Relaxed structures from a DFT study of a free-standing (110) film of 8 cation layers cut from polar orthorhombic (Pca21) HfO2; polar axis c, with 1 × (O replaced by 2 Cl) on each face per 36 Å² cell

They can include metastable forms, forms that only their symmetry keeps from distorting, and reference structures, such as a clean host or a free molecule. Many lattices were held, and may come from another functional. Learned potentials proposed many of the starting structures, and made any amorphous part.

A film (4 Cl, 16 Hf and 30 O atoms), relaxed in r2SCAN+rVV10:
50
Lattice="5.0381 0 0 0 7.2419 0 0 0 31.2" pbc="T T F"
Cl 1.06 3.171 7.002
Cl 3.133 0.736 8.399
O 4.982 5.3 9.138
Hf 1.197 3.608 9.313
O 2.365 5.305 9.383
Hf 1.135 6.904 9.535
O 0.501 1.661 9.821
O 2.982 3.142 10.328
Hf 3.738 5.144 10.832
Hf 3.84 1.488 11.028
O 2.481 7.111 11.175
O 0.384 3.936 11.264
O 4.996 6.808 11.257
O 5.032 1.725 12.692
O 2.988 4.657 12.692
O 2.52 1.9 12.825
Hf 1.268 0.044 12.95
Hf 1.237 3.551 13.066
O 0.535 5.488 13.57
O 3.075 6.988 14.005
Hf 3.761 1.69 14.522
Hf 3.756 5.18 14.629
O 5.018 3.358 14.776
O 0.562 0.638 14.858
O 2.501 3.487 14.909
O 3.081 1.128 16.342
O 5.02 5.521 16.291
O 2.499 5.649 16.423
Hf 1.238 3.826 16.571
Hf 1.243 0.075 16.677
O 0.555 2.02 17.194
O 3.056 3.519 17.628
Hf 3.757 5.456 18.134
Hf 3.788 1.721 18.25
O 0.001 7.108 18.373
O 2.514 0.039 18.509
O 0.471 4.351 18.508
O 2.477 2.199 19.942
O 2.906 5.07 19.937
O 5 1.896 20.026
Hf 1.321 0.278 20.171
Hf 1.221 3.864 20.368
O 0.464 5.866 20.871
O 3.021 0.105 21.376
Hf 3.655 2.103 21.666
O 4.885 3.703 21.816
Hf 3.718 5.4 21.887
O 2.464 3.708 22.063
Cl 0.612 1.029 22.805
Cl 3.578 5.838 24.198
